Relaxed surfaces of TiRhSbO6 (P42nm)

Miller indices refer to the conventional cell with roughly a = 4.6 Å, c = 9.2 Å. A slab's termination, or an adsorbate's site, needn't be the most stable one. Unless it was free, the lattice is the bulk crystal's, which may come from another functional.

A (110) slab (48 O, 8 Rh, 8 Sb and 8 Ti atoms), relaxed in r2SCAN:
72
Lattice="6.5615 0 0 0 9.1452 0 0 0 27.1306" pbc="T T F"
O 0 3.068 7.348
O 0 6.068 7.328
O 0 0.007 7.352
Ti 0 4.638 8.343
Sb 0 1.531 8.529
O 2.041 4.605 8.489
O 4.52 4.605 8.489
O 2.048 7.645 8.532
O 4.514 7.645 8.532
O 2.042 1.425 8.571
O 4.52 1.425 8.571
Rh 0 7.615 8.599
Rh 3.281 3.042 8.7
Sb 3.281 6.108 8.746
Ti 3.281 0.052 8.858
O 0 0.027 9.935
O 0 3.002 9.864
O 0 5.971 9.872
O 3.281 3.026 10.67
O 3.281 6.01 10.665
O 3.281 9.127 10.687
Ti 0 0.007 11.824
Sb 0 6.055 11.811
O 1.311 1.43 11.925
O 5.251 1.43 11.925
Rh 0 2.997 11.854
O 1.304 4.555 11.898
O 5.258 4.555 11.898
O 1.25 7.602 11.917
O 5.312 7.602 11.917
Sb 3.281 1.515 12
Ti 3.281 4.602 12.02
Rh 3.281 7.574 11.976
O 3.281 3.069 13.193
O 3.281 9.14 13.243
O 3.281 6.003 13.276
O 0 3.069 13.938
O 0 6.003 13.855
O 0 9.14 13.888
Sb 0 1.515 15.131
Ti 0 4.602 15.111
O 1.97 1.43 15.205
O 4.591 1.43 15.205
O 1.977 4.555 15.232
O 4.585 4.555 15.232
Rh 0 7.574 15.155
O 2.031 7.602 15.214
O 4.53 7.602 15.214
Ti 3.281 0.007 15.307
Rh 3.281 2.997 15.276
Sb 3.281 6.055 15.319
O 0 9.127 16.443
O 0 3.026 16.461
O 0 6.01 16.465
O 3.281 0.027 17.196
O 3.281 3.002 17.267
O 3.281 5.971 17.258
Ti 0 0.052 18.272
Rh 0 3.042 18.431
Sb 0 6.108 18.384
Rh 3.281 7.615 18.531
O 1.239 1.425 18.56
O 5.322 1.425 18.56
Sb 3.281 1.531 18.602
O 1.24 4.605 18.641
O 5.322 4.605 18.641
O 1.233 7.645 18.598
O 5.329 7.645 18.598
Ti 3.281 4.638 18.787
O 3.281 0.007 19.779
O 3.281 3.068 19.782
O 3.281 6.068 19.802

A (100) slab (36 O, 6 Rh, 6 Sb and 6 Ti atoms), relaxed in r2SCAN:
54
Lattice="4.6397 0 0 0 9.1452 0 0 0 28.1294" pbc="T T F"
O 0.711 4.604 7.282
O 0.686 7.654 7.274
O 0.811 1.475 7.356
Ti 0.253 0.068 8.23
Rh 0.003 3.066 8.306
Sb 0.04 6.121 8.281
O 3.687 1.402 9.091
O 3.637 4.609 9.139
O 3.63 7.597 9.068
O 1.397 3.039 9.702
O 1.378 6.018 9.698
O 1.433 9.121 9.691
Sb 2.384 1.499 10.547
Ti 2.344 4.611 10.599
Rh 2.344 7.565 10.585
O 3.232 3.054 11.423
O 3.272 6.003 11.505
O 3.286 9.133 11.47
O 0.975 1.427 11.974
O 0.941 4.578 12.007
O 0.916 7.605 12.06
Ti 0.042 0.014 12.875
Rh 0.031 3.01 12.891
Sb 0.024 6.074 12.937
O 3.748 1.423 13.792
O 3.747 4.556 13.813
O 3.767 7.614 13.799
O 1.447 3.041 14.331
O 1.429 5.996 14.338
O 1.427 9.128 14.316
Sb 2.344 1.501 15.193
Rh 2.351 7.583 15.238
Ti 2.361 4.587 15.255
O 3.261 0.005 16.123
O 3.236 3.032 16.069
O 3.295 6 16.156
O 0.952 1.43 16.625
O 0.966 4.56 16.659
O 0.912 7.626 16.707
Ti 0.024 0.039 17.53
Rh 0.024 2.993 17.544
Sb 0.064 6.071 17.583
O 3.698 1.445 18.432
O 3.753 4.549 18.438
O 3.717 7.611 18.428
O 1.317 0.036 18.991
O 1.367 5.975 19.039
O 1.31 3.024 19.061
Sb 2.359 1.549 19.848
Rh 2.323 7.639 19.823
Ti 2.573 4.641 19.899
O 3.031 0.031 20.848
O 3.131 6.048 20.773
O 3.006 3.081 20.856

A (210) slab (60 O, 10 Rh, 10 Sb and 10 Ti atoms), relaxed in r2SCAN with the first 36 atoms held:
90
Lattice="9.1452 0 0 0 10.3746 0 0 0 25.6742" pbc="T T F"
O 1.439 7.072 11.281
O 4.578 7.076 11.282
O 7.622 7.114 11.295
O 0.005 1.446 11.503
O 3.05 1.433 11.542
O 6.012 1.447 11.5
Ti 0.023 8.3 11.69
Rh 3.022 8.3 11.69
Sb 6.084 8.3 11.69
O 3.05 4.792 11.838
O 0.005 4.779 11.877
O 6.012 4.778 11.88
O 1.439 9.527 12.099
O 4.578 9.524 12.098
O 7.622 9.485 12.085
Sb 1.511 1.037 12.728
Ti 4.596 1.037 12.728
Rh 7.594 1.037 12.728
O 1.439 2.922 13.356
O 4.578 2.926 13.357
O 7.622 2.964 13.37
O 0.005 7.67 13.578
O 3.05 7.657 13.617
O 6.012 7.671 13.575
Ti 0.023 4.15 13.765
Rh 3.022 4.15 13.765
Sb 6.084 4.15 13.765
O 3.05 0.642 13.913
O 0.005 0.629 13.952
O 6.012 0.628 13.955
O 7.622 5.335 14.16
O 1.439 5.378 14.174
O 4.578 5.374 14.173
Sb 1.511 7.262 14.803
Ti 4.596 7.262 14.803
Rh 7.594 7.262 14.803
O 0.038 9.364 7.38
O 3.11 9.44 7.394
O 6.071 9.45 7.372
Ti 4.687 9.486 8.422
Rh 7.651 9.336 8.629
Sb 1.566 9.355 8.569
O 4.657 0.972 8.922
O 1.423 0.913 9.014
O 7.649 0.911 9.039
O 3.065 5.566 9.449
O 6.061 5.598 9.45
Rh 3.07 2.067 9.546
O 0.005 5.574 9.455
Sb 6.127 2.075 9.671
Ti 0.094 2.048 9.762
O 4.621 3.295 9.819
O 3.048 8.896 9.794
O 5.987 8.995 9.826
O 1.451 3.256 9.911
O 7.691 3.262 9.869
O 0.05 8.992 9.868
Ti 4.628 5.306 10.443
Sb 1.544 5.212 10.612
Rh 7.621 5.196 10.646
O 1.405 9.136 15.498
O 4.607 9.124 15.525
O 0.036 3.525 15.617
O 6 3.466 15.632
O 7.632 9.154 15.58
Ti 0.077 0.101 15.721
O 3.013 3.499 15.675
Sb 6.106 0.024 15.795
Rh 3.045 10.35 15.84
O 0 6.888 16.015
O 3.05 6.876 16.024
O 6.029 6.869 16.03
O 1.435 1.15 16.338
O 7.658 1.125 16.318
O 4.592 1.08 16.43
Rh 7.61 3.122 16.868
Sb 1.525 3.18 16.956
Ti 4.612 3.069 17.126
O 7.621 4.969 17.547
O 1.419 5.049 17.64
O 4.607 4.979 17.631
Sb 6.137 6.233 17.883
Rh 3.083 6.261 17.894
Ti 0.11 6.464 17.859
O 9.105 2.695 18.036
O 3.049 2.714 18.067
O 6.066 2.688 18.052
O 1.483 7.427 18.361
O 7.67 7.239 18.53
O 4.642 7.343 18.463
